Relaxed structures from a DFT study of W at the coincidence interface of Mo(110) with Ru(0001)

They can include metastable forms and reference structures, such as a clean host or a free molecule. Learned potentials proposed many of the starting structures, and made any amorphous part.

A periodic cell (Mo89Ru64W), relaxed in r2SCAN with the first 31 atoms held:
154
Lattice="-5.4571 -7.7175 0 11.8238 -2.5725 0 -0.0549 -0.0776 21.9907" pbc="T T T"
Ru -0.762 -8.306 18.39
Ru -5.352 -7.652 18.4
Ru 6.519 -7.525 18.443
Ru 1.784 -7.045 18.424
Ru 4.373 -6.079 18.427
Ru -0.421 -5.485 18.424
Ru 6.842 -4.699 18.4
Ru 9.372 -3.754 18.443
Ru 4.514 -3.25 18.439
Ru -0.374 -2.723 18.427
Ru 2.247 -1.646 18.439
Ru 4.053 -8.742 18.524
Ru -2.884 -6.584 18.488
Ru 9.046 -6.485 18.524
Ru 7.026 -2.016 18.488
Ru 2.083 -4.283 18.559
Mo -3.232 -7.916 20.695
Mo 2.267 -7.928 20.73
Mo 4.991 -7.882 20.741
Mo 7.729 -7.918 20.704
Mo -0.415 -7.815 20.73
Mo 1.317 -5.367 20.724
Mo 6.768 -5.431 20.709
Mo -1.415 -5.324 20.73
Mo 4.039 -5.251 20.724
Mo 9.545 -5.314 20.741
Mo 0.518 -2.761 20.724
Mo 5.887 -2.788 20.695
Mo 11.262 -2.821 20.709
Mo 3.181 -2.73 20.727
Mo 8.598 -2.744 20.704
Mo 1.397 -9.118 0.947
Mo -2.246 -6.543 0.947
Mo 4.12 -9.124 0.956
Mo 6.848 -9.126 0.951
Mo 0.492 -6.537 0.978
Mo 3.212 -6.536 0.963
Mo 5.94 -6.55 0.963
Mo 8.665 -6.549 0.956
Mo -0.416 -3.971 0.963
Mo 2.309 -3.963 0.969
Mo 5.038 -3.968 0.95
Mo 7.754 -3.979 0.951
Mo 10.485 -3.976 0.962
Mo 1.397 -1.392 0.951
Mo 4.131 -1.388 0.95
Mo -3.149 -7.832 3.182
Mo -0.421 -7.826 3.179
Mo 2.308 -7.831 3.18
Mo 5.032 -7.831 3.181
Mo 7.761 -7.834 3.177
Mo -1.334 -5.256 3.18
Mo 1.399 -5.254 3.186
Mo 4.128 -5.254 3.182
Mo 6.851 -5.261 3.173
Mo 9.583 -5.259 3.181
Mo 0.489 -2.68 3.183
Mo 3.219 -2.68 3.18
Mo 5.942 -2.684 3.182
Mo 8.67 -2.688 3.178
Mo 11.398 -2.689 3.172
Mo 1.397 -9.115 5.405
Mo 4.125 -9.117 5.401
Mo 6.854 -9.121 5.403
Mo -2.241 -6.543 5.406
Mo 0.491 -6.541 5.407
Mo 3.218 -6.539 5.412
Mo 5.945 -6.546 5.409
Mo 8.674 -6.543 5.401
Mo -0.415 -3.967 5.411
Mo 2.312 -3.966 5.415
Mo 5.037 -3.97 5.408
Mo 7.761 -3.97 5.404
Mo 10.492 -3.975 5.409
Mo 1.397 -1.397 5.407
Mo 4.13 -1.395 5.416
Mo -3.147 -7.833 7.639
Mo -0.415 -7.824 7.614
Mo 2.315 -7.827 7.63
Mo 5.032 -7.832 7.619
W 7.77 -7.835 7.625
Mo -1.327 -5.25 7.629
Mo 4.13 -5.253 7.644
Mo 6.854 -5.264 7.628
Mo 9.582 -5.261 7.618
Mo 1.407 -5.247 7.632
Mo 0.494 -2.681 7.645
Mo 3.224 -2.676 7.643
Mo 5.946 -2.683 7.641
Mo 8.668 -2.683 7.625
Mo 11.396 -2.689 7.631
Mo 6.852 -9.141 9.84
Mo 0.469 -6.575 9.824
Mo 7.745 -3.981 9.84
Mo 1.423 -9.165 9.864
Mo 4.133 -9.075 9.863
Mo 5.974 -6.645 9.852
Mo -2.293 -6.537 9.863
Mo 3.224 -6.48 9.874
Mo 8.708 -6.521 9.859
Mo 2.31 -3.973 9.891
Mo 5.018 -3.986 9.879
Mo 10.393 -3.987 9.853
Mo -0.364 -3.945 9.87
Mo 1.398 -1.423 9.885
Mo 4.192 -1.303 9.854
Ru 8.075 -7.763 12.027
Ru 1.155 -5.591 12.038
Ru 8.628 -2.363 12.029
Ru 0.812 -8.307 12.145
Ru -3.879 -7.836 12.111
Ru -1.29 -6.819 12.142
Ru 3.642 -4.586 12.136
Ru 6.171 -3.364 12.105
Ru 1.27 -2.913 12.135
Ru 5.662 -8.873 12.156
Ru 3.376 -7.354 12.166
Ru 5.848 -6.001 12.185
Ru 8.378 -5.007 12.155
Ru -1.249 -4.08 12.159
Ru 3.739 -1.928 12.152
Ru -0.799 -1.294 12.188
Ru -0.738 -8.269 14.23
Ru 6.558 -7.543 14.243
Ru 1.793 -7.07 14.23
Ru -2.937 -6.584 14.242
Ru -0.452 -5.481 14.229
Ru 9.337 -3.721 14.244
Ru 7.042 -2.065 14.242
Ru 6.379 -10.261 14.259
Ru 4.067 -8.744 14.285
Ru 9.037 -6.47 14.283
Ru 4.29 -6.002 14.259
Ru 6.835 -4.797 14.256
Ru 2.046 -4.332 14.268
Ru 4.544 -3.274 14.252
Ru -0.275 -2.772 14.258
Ru 2.207 -1.624 14.253
Ru 5.647 -8.838 16.342
Ru 0.869 -8.36 16.329
Ru -3.83 -7.88 16.304
Ru 8.138 -7.755 16.319
Ru -1.359 -6.784 16.329
Ru 5.913 -6.09 16.34
Ru 1.141 -5.611 16.294
Ru 8.422 -5.014 16.342
Ru 3.623 -4.56 16.337
Ru -1.181 -4.072 16.349
Ru 10.922 -3.844 16.34
Ru 6.118 -3.339 16.301
Ru 1.305 -2.921 16.337
Ru 8.611 -2.302 16.321
Ru 3.806 -1.842 16.308
Ru 3.366 -7.288 16.35

A periodic cell (Mo89Ru64W), relaxed in r2SCAN with the first 31 atoms held:
154
Lattice="-5.4571 -7.7175 0 11.8238 -2.5725 0 -0.0549 -0.0776 21.9907" pbc="T T T"
Ru -0.762 -8.306 18.39
Ru -5.352 -7.652 18.4
Ru 6.519 -7.525 18.443
Ru 1.784 -7.045 18.424
Ru 4.373 -6.079 18.427
Ru -0.421 -5.485 18.424
Ru 6.842 -4.699 18.4
Ru 9.372 -3.754 18.443
Ru 4.514 -3.25 18.439
Ru -0.374 -2.723 18.427
Ru 2.247 -1.646 18.439
Ru 4.053 -8.742 18.524
Ru -2.884 -6.584 18.488
Ru 9.046 -6.485 18.524
Ru 7.026 -2.016 18.488
Ru 2.083 -4.283 18.559
Mo -3.232 -7.916 20.695
Mo 2.267 -7.928 20.73
Mo 4.991 -7.882 20.741
Mo 7.729 -7.918 20.704
Mo -0.415 -7.815 20.73
Mo 1.317 -5.367 20.724
Mo 6.768 -5.431 20.709
Mo -1.415 -5.324 20.73
Mo 4.039 -5.251 20.724
Mo 9.545 -5.314 20.741
Mo 0.518 -2.761 20.724
Mo 5.887 -2.788 20.695
Mo 11.262 -2.821 20.709
Mo 3.181 -2.73 20.727
Mo 8.598 -2.744 20.704
Mo 1.396 -9.118 0.947
Mo -2.247 -6.542 0.947
Mo 4.119 -9.124 0.956
Mo 6.848 -9.126 0.951
Mo 5.94 -6.55 0.963
Mo 0.491 -6.537 0.978
Mo 3.211 -6.536 0.963
Mo 8.665 -6.549 0.956
Mo -0.417 -3.97 0.962
Mo 2.309 -3.963 0.969
Mo 5.037 -3.968 0.95
Mo 7.754 -3.979 0.951
Mo 10.485 -3.976 0.963
Mo 1.396 -1.392 0.951
Mo 4.131 -1.388 0.95
Mo -3.15 -7.832 3.181
Mo -0.421 -7.827 3.178
Mo 2.307 -7.831 3.18
Mo 5.032 -7.832 3.182
Mo 7.76 -7.834 3.178
Mo -1.334 -5.256 3.179
Mo 1.398 -5.255 3.185
Mo 4.127 -5.255 3.182
Mo 6.849 -5.261 3.173
Mo 9.582 -5.26 3.181
Mo 0.488 -2.682 3.182
Mo 3.218 -2.681 3.18
Mo 5.941 -2.684 3.182
Mo 8.669 -2.688 3.179
Mo 11.397 -2.69 3.173
Mo 1.397 -9.116 5.405
Mo 4.125 -9.118 5.402
Mo 6.854 -9.121 5.406
Mo -2.241 -6.544 5.403
Mo 0.489 -6.541 5.407
Mo 3.218 -6.54 5.412
Mo 5.942 -6.546 5.408
Mo 8.672 -6.544 5.401
Mo -0.418 -3.969 5.412
Mo 2.31 -3.968 5.414
Mo 5.036 -3.972 5.408
Mo 7.759 -3.972 5.404
Mo 10.489 -3.976 5.409
Mo 1.396 -1.398 5.407
Mo 4.127 -1.395 5.416
W -3.151 -7.834 7.64
Mo -0.416 -7.824 7.613
Mo 2.315 -7.828 7.629
Mo 5.03 -7.833 7.621
Mo 7.767 -7.835 7.623
Mo -1.334 -5.252 7.631
Mo 4.129 -5.255 7.644
Mo 6.853 -5.267 7.629
Mo 9.58 -5.262 7.618
Mo 1.405 -5.249 7.631
Mo 0.492 -2.682 7.646
Mo 3.223 -2.679 7.643
Mo 5.945 -2.685 7.641
Mo 8.666 -2.685 7.625
Mo 11.392 -2.691 7.63
Mo 6.853 -9.145 9.839
Mo 0.468 -6.577 9.824
Mo 7.742 -3.984 9.839
Mo 1.421 -9.167 9.864
Mo 4.131 -9.078 9.861
Mo 5.967 -6.648 9.853
Mo -2.292 -6.539 9.865
Mo 3.221 -6.482 9.873
Mo 8.705 -6.521 9.862
Mo 2.308 -3.976 9.892
Mo 5.016 -3.989 9.879
Mo 10.39 -3.99 9.854
Mo -0.366 -3.946 9.869
Mo 1.397 -1.424 9.885
Mo 4.188 -1.303 9.851
Ru 8.077 -7.761 12.029
Ru 1.154 -5.591 12.038
Ru 8.628 -2.363 12.028
Ru 0.814 -8.307 12.144
Ru -3.878 -7.833 12.11
Ru -1.287 -6.819 12.147
Ru 3.644 -4.587 12.136
Ru 6.172 -3.365 12.105
Ru 1.272 -2.914 12.136
Ru 3.74 -1.929 12.149
Ru 5.665 -8.872 12.152
Ru 3.378 -7.353 12.165
Ru 5.853 -6 12.188
Ru 8.38 -5.007 12.155
Ru -1.248 -4.08 12.158
Ru -0.797 -1.293 12.188
Ru -0.737 -8.27 14.23
Ru 6.558 -7.543 14.244
Ru 1.794 -7.069 14.229
Ru -2.936 -6.584 14.243
Ru -0.451 -5.48 14.229
Ru 9.338 -3.72 14.244
Ru 7.043 -2.065 14.242
Ru 6.38 -10.26 14.259
Ru 4.068 -8.743 14.285
Ru 9.038 -6.469 14.283
Ru 4.291 -6.002 14.258
Ru 6.836 -4.797 14.257
Ru 2.047 -4.332 14.267
Ru 4.544 -3.274 14.251
Ru -0.275 -2.772 14.258
Ru 2.208 -1.623 14.252
Ru 5.647 -8.838 16.342
Ru 0.87 -8.36 16.329
Ru -3.83 -7.88 16.304
Ru 8.138 -7.754 16.32
Ru -1.359 -6.784 16.329
Ru 5.913 -6.09 16.34
Ru 1.142 -5.611 16.294
Ru 8.423 -5.014 16.342
Ru 3.624 -4.56 16.337
Ru -1.181 -4.072 16.349
Ru 10.923 -3.844 16.34
Ru 6.118 -3.339 16.301
Ru 1.306 -2.921 16.337
Ru 8.612 -2.302 16.32
Ru 3.806 -1.842 16.308
Ru 3.366 -7.288 16.35

A periodic cell (Mo89Ru64W), relaxed in r2SCAN with the first 31 atoms held:
154
Lattice="-5.4571 -7.7175 0 11.8238 -2.5725 0 -0.0549 -0.0776 21.9907" pbc="T T T"
Ru -0.762 -8.306 18.39
Ru -5.352 -7.652 18.4
Ru 6.519 -7.525 18.443
Ru 1.784 -7.045 18.424
Ru 4.373 -6.079 18.427
Ru -0.421 -5.485 18.424
Ru 6.842 -4.699 18.4
Ru 9.372 -3.754 18.443
Ru 4.514 -3.25 18.439
Ru -0.374 -2.723 18.427
Ru 2.247 -1.646 18.439
Ru 4.053 -8.742 18.524
Ru -2.884 -6.584 18.488
Ru 9.046 -6.485 18.524
Ru 7.026 -2.016 18.488
Ru 2.083 -4.283 18.559
Mo -3.232 -7.916 20.695
Mo 2.267 -7.928 20.73
Mo 4.991 -7.882 20.741
Mo 7.729 -7.918 20.704
Mo -0.415 -7.815 20.73
Mo 1.317 -5.367 20.724
Mo 6.768 -5.431 20.709
Mo -1.415 -5.324 20.73
Mo 4.039 -5.251 20.724
Mo 9.545 -5.314 20.741
Mo 0.518 -2.761 20.724
Mo 5.887 -2.788 20.695
Mo 11.262 -2.821 20.709
Mo 3.181 -2.73 20.727
Mo 8.598 -2.744 20.704
Mo 1.396 -9.118 0.947
Mo -2.247 -6.543 0.947
Mo 4.119 -9.124 0.956
Mo 6.848 -9.126 0.951
Mo 5.94 -6.55 0.963
Mo 0.492 -6.537 0.978
Mo 3.211 -6.536 0.963
Mo 8.665 -6.549 0.956
Mo -0.417 -3.97 0.962
Mo 2.309 -3.964 0.969
Mo 5.037 -3.968 0.95
Mo 7.754 -3.979 0.951
Mo 10.485 -3.976 0.963
Mo 1.396 -1.392 0.951
Mo 4.131 -1.388 0.95
Mo -3.151 -7.832 3.182
Mo -0.421 -7.826 3.178
Mo 2.306 -7.831 3.181
Mo 5.032 -7.832 3.181
Mo 7.76 -7.834 3.179
Mo -1.335 -5.256 3.179
Mo 1.398 -5.255 3.186
Mo 4.127 -5.254 3.182
Mo 6.85 -5.261 3.174
Mo 9.582 -5.26 3.182
Mo 0.489 -2.681 3.182
Mo 3.218 -2.681 3.18
Mo 5.941 -2.684 3.182
Mo 8.669 -2.688 3.179
Mo 11.398 -2.689 3.173
Mo 1.396 -9.116 5.405
Mo 4.125 -9.117 5.402
Mo 6.852 -9.121 5.405
Mo -2.241 -6.545 5.404
Mo 0.487 -6.54 5.409
Mo 3.218 -6.539 5.411
Mo 5.942 -6.546 5.408
Mo 8.673 -6.545 5.403
Mo -0.417 -3.968 5.411
Mo 2.311 -3.966 5.414
Mo 5.037 -3.972 5.408
Mo 7.76 -3.972 5.404
Mo 10.491 -3.975 5.408
Mo 1.396 -1.397 5.407
Mo 4.128 -1.397 5.415
Mo -3.149 -7.832 7.641
Mo -0.418 -7.827 7.613
Mo 2.314 -7.829 7.63
Mo 5.03 -7.833 7.62
Mo 7.765 -7.837 7.624
W -1.332 -5.252 7.632
Mo 4.129 -5.254 7.644
Mo 6.853 -5.268 7.629
Mo 9.58 -5.26 7.618
Mo 1.407 -5.249 7.631
Mo 0.491 -2.682 7.646
Mo 3.223 -2.677 7.643
Mo 5.945 -2.686 7.64
Mo 8.666 -2.684 7.625
Mo 11.393 -2.69 7.631
Mo 6.849 -9.142 9.84
Mo 0.464 -6.575 9.822
Mo 7.743 -3.984 9.839
Mo 1.421 -9.167 9.864
Mo 4.131 -9.076 9.861
Mo 5.968 -6.647 9.852
Mo -2.295 -6.545 9.864
Mo 3.221 -6.481 9.873
Mo 8.711 -6.523 9.861
Mo 2.309 -3.975 9.891
Mo 5.017 -3.988 9.879
Mo 10.39 -3.985 9.855
Mo -0.366 -3.945 9.87
Mo 1.395 -1.424 9.883
Mo 4.191 -1.308 9.854
Ru 8.077 -7.761 12.026
Ru 1.154 -5.591 12.035
Ru 8.628 -2.363 12.028
Ru 0.813 -8.305 12.143
Ru -3.878 -7.835 12.108
Ru -1.288 -6.817 12.146
Ru 3.644 -4.586 12.136
Ru 6.171 -3.364 12.105
Ru 1.271 -2.912 12.134
Ru 5.663 -8.872 12.153
Ru 3.378 -7.353 12.165
Ru 5.852 -6 12.187
Ru 8.38 -5.008 12.154
Ru -1.249 -4.079 12.163
Ru 3.739 -1.927 12.153
Ru -0.797 -1.294 12.188
Ru -0.737 -8.269 14.23
Ru 6.559 -7.543 14.243
Ru 1.794 -7.069 14.229
Ru -2.937 -6.584 14.242
Ru -0.451 -5.48 14.23
Ru 9.337 -3.721 14.243
Ru 7.043 -2.064 14.242
Ru 6.379 -10.26 14.259
Ru 4.067 -8.744 14.285
Ru 9.037 -6.469 14.284
Ru 4.291 -6.001 14.258
Ru 6.836 -4.797 14.256
Ru 2.047 -4.332 14.267
Ru 4.544 -3.274 14.252
Ru -0.274 -2.771 14.258
Ru 2.207 -1.623 14.253
Ru 5.647 -8.838 16.342
Ru 0.87 -8.36 16.329
Ru -3.83 -7.88 16.304
Ru 8.138 -7.755 16.32
Ru -1.359 -6.784 16.329
Ru 5.913 -6.09 16.34
Ru 1.142 -5.611 16.294
Ru 8.422 -5.014 16.342
Ru 3.624 -4.56 16.337
Ru -1.181 -4.072 16.349
Ru 10.923 -3.844 16.34
Ru 6.118 -3.339 16.301
Ru 1.306 -2.922 16.337
Ru 8.612 -2.302 16.32
Ru 3.806 -1.842 16.308
Ru 3.366 -7.288 16.35

A periodic cell (Mo89Ru64W), relaxed in r2SCAN with the first 31 atoms held:
154
Lattice="-5.4571 -7.7175 0 11.8238 -2.5725 0 -0.0549 -0.0776 21.9907" pbc="T T T"
Ru -0.762 -8.306 18.39
Ru -5.352 -7.652 18.4
Ru 6.519 -7.525 18.443
Ru 1.784 -7.045 18.424
Ru 4.373 -6.079 18.427
Ru -0.421 -5.485 18.424
Ru 6.842 -4.699 18.4
Ru 9.372 -3.754 18.443
Ru 4.514 -3.25 18.439
Ru -0.374 -2.723 18.427
Ru 2.247 -1.646 18.439
Ru 4.053 -8.742 18.524
Ru -2.884 -6.584 18.488
Ru 9.046 -6.485 18.524
Ru 7.026 -2.016 18.488
Ru 2.083 -4.283 18.559
Mo -3.232 -7.916 20.695
Mo 2.267 -7.928 20.73
Mo 4.991 -7.882 20.741
Mo 7.729 -7.918 20.704
Mo -0.415 -7.815 20.73
Mo 1.317 -5.367 20.724
Mo 6.768 -5.431 20.709
Mo -1.415 -5.324 20.73
Mo 4.039 -5.251 20.724
Mo 9.545 -5.314 20.741
Mo 0.518 -2.761 20.724
Mo 5.887 -2.788 20.695
Mo 11.262 -2.821 20.709
Mo 3.181 -2.73 20.727
Mo 8.598 -2.744 20.704
Mo 1.396 -9.119 0.947
Mo -2.248 -6.543 0.946
Mo 5.037 -3.969 0.95
Mo 4.119 -9.125 0.956
Mo 6.847 -9.127 0.951
Mo 5.939 -6.551 0.963
Mo 8.664 -6.55 0.956
Mo 0.491 -6.538 0.978
Mo 3.211 -6.538 0.963
Mo -0.417 -3.971 0.962
Mo 2.308 -3.964 0.969
Mo 7.753 -3.98 0.951
Mo 10.484 -3.977 0.963
Mo 1.396 -1.393 0.951
Mo 4.13 -1.389 0.95
Mo -3.151 -7.834 3.182
Mo -0.422 -7.828 3.177
Mo 2.306 -7.833 3.18
Mo 5.031 -7.834 3.181
Mo 7.759 -7.836 3.178
Mo -1.336 -5.258 3.18
Mo 1.397 -5.257 3.185
Mo 4.126 -5.257 3.182
Mo 6.849 -5.263 3.173
Mo 9.58 -5.262 3.181
Mo 0.487 -2.683 3.183
Mo 3.217 -2.683 3.179
Mo 5.94 -2.686 3.182
Mo 8.668 -2.69 3.178
Mo 11.396 -2.691 3.173
Mo 1.395 -9.12 5.404
Mo 4.123 -9.12 5.402
Mo 6.851 -9.124 5.405
Mo -2.243 -6.547 5.404
Mo 0.487 -6.544 5.405
Mo 3.216 -6.543 5.411
Mo 5.94 -6.549 5.409
Mo 8.671 -6.548 5.402
Mo -0.42 -3.971 5.411
Mo 2.309 -3.969 5.414
Mo 5.034 -3.974 5.407
Mo 7.758 -3.976 5.405
Mo 10.489 -3.979 5.409
Mo 1.394 -1.4 5.407
Mo 4.126 -1.399 5.415
Mo -3.154 -7.838 7.639
Mo -0.421 -7.83 7.609
Mo 2.31 -7.831 7.63
Mo 5.029 -7.837 7.62
Mo 7.765 -7.841 7.624
Mo -1.333 -5.257 7.63
Mo 1.403 -5.251 7.627
Mo 4.127 -5.258 7.644
Mo 6.851 -5.272 7.629
Mo 9.579 -5.266 7.618
Mo 0.489 -2.685 7.646
Mo 3.22 -2.68 7.641
Mo 5.942 -2.69 7.639
Mo 8.665 -2.689 7.625
Mo 11.391 -2.695 7.631
Mo 6.847 -9.147 9.84
W 0.463 -6.582 9.826
Mo 7.74 -3.989 9.839
Mo 1.418 -9.172 9.859
Mo 4.131 -9.081 9.861
Mo 5.967 -6.652 9.852
Mo -2.297 -6.546 9.858
Mo 3.213 -6.487 9.875
Mo 8.705 -6.524 9.861
Mo -0.368 -3.959 9.872
Mo 2.305 -3.98 9.892
Mo 5.015 -3.993 9.879
Mo 10.388 -3.992 9.854
Mo 1.391 -1.428 9.884
Mo 4.187 -1.311 9.854
Ru 8.078 -7.762 12.026
Ru 1.158 -5.587 12.032
Ru 8.628 -2.361 12.028
Ru 0.816 -8.301 12.138
Ru -3.876 -7.834 12.109
Ru -1.285 -6.813 12.138
Ru 3.647 -4.585 12.136
Ru 6.171 -3.362 12.105
Ru 1.272 -2.909 12.134
Ru 5.664 -8.869 12.155
Ru 3.386 -7.35 12.17
Ru 5.854 -5.997 12.186
Ru 8.383 -5.006 12.156
Ru -1.248 -4.069 12.165
Ru 3.741 -1.926 12.154
Ru -0.796 -1.291 12.188
Ru -0.735 -8.266 14.228
Ru 6.56 -7.541 14.244
Ru 1.796 -7.068 14.229
Ru -2.935 -6.583 14.241
Ru -0.451 -5.478 14.228
Ru 9.338 -3.719 14.244
Ru 7.043 -2.062 14.241
Ru 6.381 -10.258 14.259
Ru 4.069 -8.743 14.286
Ru 9.038 -6.468 14.284
Ru 4.293 -5.999 14.259
Ru 6.837 -4.795 14.257
Ru 2.049 -4.329 14.27
Ru 4.545 -3.272 14.252
Ru -0.273 -2.769 14.259
Ru 2.209 -1.621 14.253
Ru 5.648 -8.837 16.342
Ru 0.87 -8.359 16.329
Ru -3.829 -7.879 16.304
Ru 8.139 -7.754 16.32
Ru -1.358 -6.783 16.328
Ru 5.914 -6.089 16.34
Ru 1.142 -5.61 16.293
Ru 8.423 -5.013 16.343
Ru 3.625 -4.559 16.338
Ru -1.18 -4.071 16.35
Ru 10.923 -3.843 16.34
Ru 6.119 -3.338 16.301
Ru 1.306 -2.92 16.338
Ru 8.612 -2.301 16.321
Ru 3.808 -1.84 16.308
Ru 3.367 -7.287 16.35

A periodic cell (Mo89Ru64W), relaxed in r2SCAN with the first 31 atoms held:
154
Lattice="-5.4571 -7.7175 0 11.8238 -2.5725 0 -0.0549 -0.0776 21.9907" pbc="T T T"
Ru -0.762 -8.306 18.39
Ru -5.352 -7.652 18.4
Ru 6.519 -7.525 18.443
Ru 1.784 -7.045 18.424
Ru 4.373 -6.079 18.427
Ru -0.421 -5.485 18.424
Ru 6.842 -4.699 18.4
Ru 9.372 -3.754 18.443
Ru 4.514 -3.25 18.439
Ru -0.374 -2.723 18.427
Ru 2.247 -1.646 18.439
Ru 4.053 -8.742 18.524
Ru -2.884 -6.584 18.488
Ru 9.046 -6.485 18.524
Ru 7.026 -2.016 18.488
Ru 2.083 -4.283 18.559
Mo -3.232 -7.916 20.695
Mo 2.267 -7.928 20.73
Mo 4.991 -7.882 20.741
Mo 7.729 -7.918 20.704
Mo -0.415 -7.815 20.73
Mo 1.317 -5.367 20.724
Mo 6.768 -5.431 20.709
Mo -1.415 -5.324 20.73
Mo 4.039 -5.251 20.724
Mo 9.545 -5.314 20.741
Mo 0.518 -2.761 20.724
Mo 5.887 -2.788 20.695
Mo 11.262 -2.821 20.709
Mo 3.181 -2.73 20.727
Mo 8.598 -2.744 20.704
Mo 1.397 -9.118 0.947
Mo -2.247 -6.543 0.946
Mo 4.12 -9.124 0.956
Mo 6.848 -9.126 0.951
Mo 5.94 -6.55 0.963
Mo 0.492 -6.537 0.978
Mo 3.211 -6.536 0.963
Mo 8.665 -6.549 0.956
Mo -0.417 -3.971 0.962
Mo 2.309 -3.964 0.968
Mo 5.037 -3.968 0.95
Mo 7.754 -3.979 0.951
Mo 10.485 -3.976 0.963
Mo 1.397 -1.392 0.951
Mo 4.131 -1.388 0.95
Mo -3.149 -7.832 3.182
Mo -0.421 -7.826 3.178
Mo 2.307 -7.831 3.18
Mo 5.032 -7.831 3.181
Mo 7.761 -7.834 3.178
Mo -1.335 -5.257 3.179
Mo 1.398 -5.255 3.186
Mo 4.127 -5.254 3.182
Mo 6.85 -5.261 3.173
Mo 9.582 -5.26 3.181
Mo 0.489 -2.681 3.181
Mo 3.218 -2.681 3.18
Mo 5.942 -2.684 3.182
Mo 8.67 -2.689 3.179
Mo 11.398 -2.69 3.173
Mo 1.397 -9.117 5.405
Mo 4.126 -9.117 5.402
Mo 6.854 -9.12 5.404
Mo -2.241 -6.544 5.405
Mo 0.489 -6.543 5.407
Mo 3.218 -6.54 5.411
Mo 5.943 -6.546 5.408
Mo 8.672 -6.545 5.402
Mo -0.418 -3.969 5.41
Mo 2.31 -3.966 5.416
Mo 5.037 -3.971 5.407
Mo 7.76 -3.973 5.404
Mo 10.492 -3.976 5.41
Mo 1.397 -1.396 5.406
Mo 4.13 -1.395 5.415
Mo -3.15 -7.833 7.641
Mo -0.416 -7.825 7.614
Mo 2.315 -7.829 7.629
Mo 5.032 -7.832 7.62
Mo 7.768 -7.837 7.625
Mo -1.33 -5.251 7.631
Mo 1.406 -5.251 7.63
Mo 4.131 -5.255 7.644
Mo 6.853 -5.268 7.629
Mo 9.58 -5.263 7.618
W 0.492 -2.681 7.644
Mo 3.225 -2.676 7.642
Mo 5.946 -2.685 7.641
Mo 8.667 -2.685 7.625
Mo 11.394 -2.689 7.63
Mo 6.851 -9.141 9.841
Mo 0.468 -6.578 9.824
Mo 7.744 -3.984 9.839
Mo 1.422 -9.167 9.864
Mo 4.133 -9.076 9.861
Mo 5.968 -6.647 9.852
Mo -2.294 -6.542 9.863
Mo 3.221 -6.481 9.873
Mo 8.706 -6.522 9.863
Mo 2.306 -3.973 9.888
Mo 5.017 -3.988 9.879
Mo 10.395 -3.991 9.852
Mo -0.368 -3.95 9.872
Mo 1.394 -1.422 9.885
Mo 4.192 -1.305 9.854
Ru 8.077 -7.762 12.028
Ru 1.155 -5.592 12.038
Ru 8.629 -2.364 12.027
Ru 0.813 -8.306 12.144
Ru -3.878 -7.834 12.112
Ru -1.289 -6.817 12.143
Ru 3.642 -4.586 12.133
Ru 6.171 -3.364 12.104
Ru 1.271 -2.913 12.134
Ru 5.663 -8.872 12.154
Ru 3.377 -7.353 12.165
Ru 5.852 -5.999 12.187
Ru 8.379 -5.008 12.156
Ru -1.25 -4.078 12.164
Ru 3.739 -1.927 12.152
Ru -0.798 -1.293 12.188
Ru -0.737 -8.269 14.229
Ru 6.558 -7.542 14.243
Ru 1.793 -7.069 14.23
Ru -2.937 -6.583 14.243
Ru -0.452 -5.481 14.229
Ru 9.337 -3.72 14.244
Ru 7.043 -2.065 14.241
Ru 6.379 -10.26 14.259
Ru 4.067 -8.743 14.285
Ru 9.037 -6.469 14.284
Ru 4.29 -6.001 14.258
Ru 6.835 -4.797 14.257
Ru 2.047 -4.332 14.267
Ru 4.544 -3.274 14.251
Ru -0.274 -2.771 14.258
Ru 2.207 -1.624 14.253
Ru 5.647 -8.838 16.342
Ru 0.869 -8.36 16.329
Ru -3.83 -7.88 16.304
Ru 8.138 -7.754 16.32
Ru -1.359 -6.784 16.329
Ru 5.912 -6.089 16.34
Ru 1.142 -5.611 16.294
Ru 8.422 -5.014 16.343
Ru 3.624 -4.56 16.337
Ru -1.181 -4.072 16.35
Ru 10.922 -3.844 16.34
Ru 6.117 -3.339 16.301
Ru 1.305 -2.922 16.337
Ru 8.612 -2.302 16.321
Ru 3.806 -1.842 16.308
Ru 3.366 -7.288 16.35
